Relaxed surfaces of TaSe (R-3m)

Miller indices refer to the conventional cell with roughly a = 3.3 Å, c = 28.2 Å. A slab's termination, or an adsorbate's site, needn't be the most stable one. Unless it was free, the lattice is the bulk crystal's, which may come from another functional.

A (0001) slab (2 Se and 2 Ta atoms), relaxed in r2SCAN+rVV10:
4
Lattice="3.3236 0 0 -1.6618 2.8784 0 0 0 20.5004" pbc="T T F"
Se 0 0 7.446
Ta 0 1.919 9.169
Ta 1.662 0.959 11.331
Se 0 0 13.055

A (0001) slab with H added as an adsorbate (1 H, 6 Se and 6 Ta atoms), relaxed in r2SCAN+rVV10 with the first 6 atoms held:
13
Lattice="0 5.7567 0 -4.9855 2.8784 0 0 0 20.5004" pbc="T T F"
Se 0 0 6.196
Se -1.662 2.878 6.196
Se -3.324 5.757 6.196
Ta -3.324 1.919 7.919
Ta 0 1.919 7.919
Ta -1.662 4.797 7.919
Ta -1.641 0.971 10.077
Ta -3.298 3.844 10.066
Ta -4.967 6.735 10.066
Se -3.318 5.76 11.788
H -1.055 1.31 11.932
Se -4.882 2.842 11.854
Se -1.642 2.987 11.854

A (0001) slab with H added as an adsorbate (1 H, 6 Se and 6 Ta atoms), relaxed in r2SCAN+rVV10 with the first 6 atoms held:
13
Lattice="0 5.7567 0 -4.9855 2.8784 0 0 0 20.5004" pbc="T T F"
Se 0 0 6.196
Se -1.662 2.878 6.196
Se -3.324 5.757 6.196
Ta -3.324 1.919 7.919
Ta 0 1.919 7.919
Ta -1.662 4.797 7.919
Ta -1.642 0.948 10.087
Ta -3.308 3.837 10.076
Ta -4.977 6.702 10.076
Se -1.649 2.909 11.807
Se -3.344 5.73 11.807
Se -4.818 2.782 11.908
H -1.221 0.705 12.008

A (0001) slab with H added as an adsorbate (1 H, 6 Se and 6 Ta atoms), relaxed in r2SCAN+rVV10 with the first 6 atoms held:
13
Lattice="0 5.7567 0 -4.9855 2.8784 0 0 0 20.5004" pbc="T T F"
Se 0 0 6.196
Se -1.662 2.878 6.196
Se -3.324 5.757 6.196
Ta -3.324 1.919 7.919
Ta 0 1.919 7.919
Ta -1.662 4.797 7.919
Ta -1.662 0.959 10.107
Ta -3.324 3.838 10.116
Ta 0 3.838 10.107
Se -1.594 2.839 11.858
Se -0.068 5.717 11.858
Se -3.324 5.835 11.858
H -3.324 3.838 11.999

A (0001) slab with H added as an adsorbate (1 H, 6 Se and 6 Ta atoms), relaxed in r2SCAN+rVV10 with the first 6 atoms held:
13
Lattice="0 5.7567 0 -4.9855 2.8784 0 0 0 20.5004" pbc="T T F"
Se 0 0 6.196
Se -1.662 2.878 6.196
Se -3.324 5.757 6.196
Ta -3.324 1.919 7.919
Ta 0 1.919 7.919
Ta -1.662 4.797 7.919
H -3.324 1.919 9.795
Ta -1.608 0.929 10.108
Ta -0.053 3.807 10.108
Ta -3.324 3.9 10.108
Se -4.971 2.87 11.825
Se -1.676 2.87 11.825
Se -3.324 5.773 11.825

A (0001) slab with S added as an adsorbate (1 S, 6 Se and 6 Ta atoms), relaxed in r2SCAN+rVV10 with the first 6 atoms held:
13
Lattice="0 5.7567 0 -4.9855 2.8784 0 0 0 20.5004" pbc="T T F"
Se 0 0 6.196
Se -1.662 2.878 6.196
Se -3.324 5.757 6.196
Ta -3.324 1.919 7.919
Ta 0 1.919 7.919
Ta -1.662 4.797 7.919
Ta -1.701 0.983 10.074
Ta 0 3.793 10.073
Ta -3.284 3.861 10.074
Se -1.66 2.879 11.82
Se -3.326 5.758 11.82
Se 0 5.755 11.762
S 0 5.754 13.843

A (0001) slab (2 Se and 2 Ta atoms), relaxed in RPBE:
4
Lattice="3.3236 0 0 -1.6618 2.8784 0 0 0 20.5691" pbc="T T F"
Se 0 0 7.418
Ta 0 1.919 9.182
Ta 1.662 0.959 11.387
Se 0 0 13.151

A (0001) slab with H added as an adsorbate (1 H, 8 Se and 8 Ta atoms), relaxed in RPBE with the first 8 atoms held:
17
Lattice="6.6473 0 0 -3.3236 5.7567 0 0 0 20.5691" pbc="T T F"
Se 0 0 6.168
Se 3.324 0 6.168
Se -1.662 2.878 6.168
Se 1.662 2.878 6.168
Ta 0 1.919 7.932
Ta 3.324 1.919 7.932
Ta -1.662 4.797 7.932
Ta 1.662 4.797 7.932
Ta 1.677 0.97 10.189
Ta 4.996 0.969 10.151
Ta -0.002 3.836 10.164
Ta 3.337 3.848 10.151
Se 0.001 0.006 11.917
Se 4.981 2.88 11.918
Se 1.663 3.003 11.982
Se 0.096 5.7 11.974
H 2.171 1.283 12.056

A (0001) slab with H added as an adsorbate (1 H, 8 Se and 8 Ta atoms), relaxed in RPBE with the first 8 atoms held:
17
Lattice="6.6473 0 0 -3.3236 5.7567 0 0 0 20.5691" pbc="T T F"
Se 0 0 6.168
Se 3.324 0 6.168
Se -1.662 2.878 6.168
Se 1.662 2.878 6.168
Ta 0 1.919 7.932
Ta 3.324 1.919 7.932
Ta -1.662 4.797 7.932
Ta 1.662 4.797 7.932
Ta 1.662 0.959 10.197
Ta 4.985 0.966 10.163
Ta -0.005 3.835 10.163
Ta 3.329 3.835 10.163
Se -1.662 2.878 11.926
Se 1.662 2.96 11.955
Se 0.07 5.716 11.955
Se 3.253 5.716 11.955
H 1.662 0.959 12.094

A (0001) slab with H added as an adsorbate (1 H, 8 Se and 8 Ta atoms), relaxed in RPBE with the first 8 atoms held:
17
Lattice="6.6473 0 0 -3.3236 5.7567 0 0 0 20.5691" pbc="T T F"
Se 0 0 6.168
Se 3.324 0 6.168
Se -1.662 2.878 6.168
Se 1.662 2.878 6.168
Ta 0 1.919 7.932
Ta 3.324 1.919 7.932
Ta -1.662 4.797 7.932
Ta 1.662 4.797 7.932
H -1.662 4.797 9.833
Ta 1.662 1.015 10.215
Ta 4.985 0.959 10.174
Ta 0.048 3.81 10.215
Ta 3.276 3.81 10.215
Se 3.331 0.004 11.949
Se 6.64 0.004 11.949
Se 4.985 2.87 11.949
Se 1.662 2.878 11.992

A (0001) slab with S added as an adsorbate (1 S, 8 Se and 8 Ta atoms), relaxed in RPBE with the first 8 atoms held:
17
Lattice="6.6473 0 0 -3.3236 5.7567 0 0 0 20.5691" pbc="T T F"
Se 0 0 6.168
Se 3.324 0 6.168
Se -1.662 2.878 6.168
Se 1.662 2.878 6.168
Ta 0 1.919 7.932
Ta 3.324 1.919 7.932
Ta -1.662 4.797 7.932
Ta 1.662 4.797 7.932
Ta 4.985 0.925 10.137
Ta 1.662 0.961 10.146
Ta 0.031 3.855 10.137
Ta 3.292 3.855 10.137
Se 0 0 11.91
Se 3.324 0 11.91
Se -1.662 2.878 11.884
Se 1.662 2.88 11.912
S -1.662 2.885 14.002

A (0001) slab with Cl added as an adsorbate (1 Cl, 8 Se and 8 Ta atoms), relaxed in RPBE with the first 8 atoms held:
17
Lattice="6.6473 0 0 -3.3236 5.7567 0 0 0 20.5691" pbc="T T F"
Se 0 0 6.168
Se 3.324 0 6.168
Se -1.662 2.878 6.168
Se 1.662 2.878 6.168
Ta 0 1.919 7.932
Ta 3.324 1.919 7.932
Ta -1.662 4.797 7.932
Ta 1.662 4.797 7.932
Ta 1.655 0.955 10.149
Ta 4.991 0.956 10.15
Ta 3.324 3.844 10.15
Ta 0 3.838 10.153
Se 3.323 0.001 11.91
Se 1.663 2.877 11.91
Se 4.985 2.878 11.911
Se 3.322 5.756 11.892
Cl 0.011 0.006 14.404

A (0001) slab with Cl added as an adsorbate (1 Cl, 8 Se and 8 Ta atoms), relaxed in RPBE with the first 8 atoms held:
17
Lattice="6.6473 0 0 -3.3236 5.7567 0 0 0 20.5691" pbc="T T F"
Se 0 0 6.168
Se 3.324 0 6.168
Se -1.662 2.878 6.168
Se 1.662 2.878 6.168
Ta 0 1.919 7.932
Ta 3.324 1.919 7.932
Ta -1.662 4.797 7.932
Ta 1.662 4.797 7.932
Ta 3.324 3.838 10.11
Ta 1.66 0.96 10.153
Ta 4.987 0.96 10.153
Ta 0 3.836 10.153
Se 0 0.017 11.903
Se 3.324 0 11.918
Se -1.647 2.87 11.903
Se 1.647 2.87 11.903
Cl 0 1.919 14.294

A (0001) slab with H added as an adsorbate (1 H, 6 Se and 6 Ta atoms), relaxed in RPBE with the first 6 atoms held:
13
Lattice="0 5.7567 0 -4.9855 2.8784 0 0 0 20.5691" pbc="T T F"
Se 0 0 6.168
Se -1.662 2.878 6.168
Se -3.324 5.757 6.168
Ta -3.324 1.919 7.932
Ta 0 1.919 7.932
Ta -1.662 4.797 7.932
Ta -3.3 3.846 10.15
Ta -4.967 6.732 10.15
Ta -1.634 0.976 10.172
Se -3.328 5.754 11.91
H -1.156 1.251 12.047
Se -4.867 2.832 11.97
Se -1.643 3.005 11.97

A (0001) slab with H added as an adsorbate (1 H, 6 Se and 6 Ta atoms), relaxed in RPBE with the first 6 atoms held:
13
Lattice="0 5.7567 0 -4.9855 2.8784 0 0 0 20.5691" pbc="T T F"
Se 0 0 6.168
Se -1.662 2.878 6.168
Se -3.324 5.757 6.168
Ta -3.324 1.919 7.932
Ta 0 1.919 7.932
Ta -1.662 4.797 7.932
Ta -1.662 0.959 10.17
Ta -3.324 3.838 10.194
Ta 0 3.838 10.17
Se -1.581 2.832 11.963
Se -0.081 5.71 11.963
Se -3.324 5.85 11.963
H -3.324 3.838 12.089

A (0001) slab with H added as an adsorbate (1 H, 6 Se and 6 Ta atoms), relaxed in RPBE with the first 6 atoms held:
13
Lattice="0 5.7567 0 -4.9855 2.8784 0 0 0 20.5691" pbc="T T F"
Se 0 0 6.168
Se -1.662 2.878 6.168
Se -3.324 5.757 6.168
Ta -3.324 1.919 7.932
Ta 0 1.919 7.932
Ta -1.662 4.797 7.932
H -3.324 1.919 9.841
Ta -1.604 0.926 10.217
Ta -0.057 3.805 10.217
Ta -3.324 3.904 10.217
Se -4.968 2.868 11.968
Se -1.68 2.868 11.968
Se -3.324 5.777 11.968

A (0001) slab with OH added as an adsorbate (1 H, 1 O, 6 Se and 6 Ta atoms), relaxed in RPBE with the first 6 atoms held:
14
Lattice="0 5.7567 0 -4.9855 2.8784 0 0 0 20.5691" pbc="T T F"
Se 0 0 6.168
Se -1.662 2.878 6.168
Se -3.324 5.757 6.168
Ta -3.324 1.919 7.932
Ta 0 1.919 7.932
Ta -1.662 4.797 7.932
Ta -1.641 0.957 10.147
Ta -4.98 6.731 10.145
Ta -3.319 3.839 10.163
Se -4.957 2.892 11.884
Se -1.652 2.881 11.904
Se -3.317 5.766 11.897
O -4.612 3.083 13.86
H -0.39 5.512 14.277

A (0001) slab with OH added as an adsorbate (1 H, 1 O, 6 Se and 6 Ta atoms), relaxed in RPBE with the first 6 atoms held:
14
Lattice="0 5.7567 0 -4.9855 2.8784 0 0 0 20.5691" pbc="T T F"
Se 0 0 6.168
Se -1.662 2.878 6.168
Se -3.324 5.757 6.168
Ta -3.324 1.919 7.932
Ta 0 1.919 7.932
Ta -1.662 4.797 7.932
Ta -1.662 0.959 10.143
Ta -3.312 3.849 10.139
Ta -0.004 3.823 10.139
Se -0.003 0.001 11.883
Se -1.706 2.853 11.921
Se -3.324 5.808 11.921
O -2.988 1.725 13.846
H -2.282 1.317 14.383

A (0001) slab with OH added as an adsorbate (1 H, 1 O, 6 Se and 6 Ta atoms), relaxed in RPBE with the first 6 atoms held:
14
Lattice="0 5.7567 0 -4.9855 2.8784 0 0 0 20.5691" pbc="T T F"
Se 0 0 6.168
Se -1.662 2.878 6.168
Se -3.324 5.757 6.168
Ta -3.324 1.919 7.932
Ta 0 1.919 7.932
Ta -1.662 4.797 7.932
O -3.324 1.919 9.929
Ta -1.525 0.881 10.276
Ta -0.137 3.759 10.276
Ta -3.324 3.996 10.276
Se -0.009 0.005 12.135
H -3.324 1.919 12.135
Se -1.653 2.883 12.135
Se -3.324 5.747 12.135
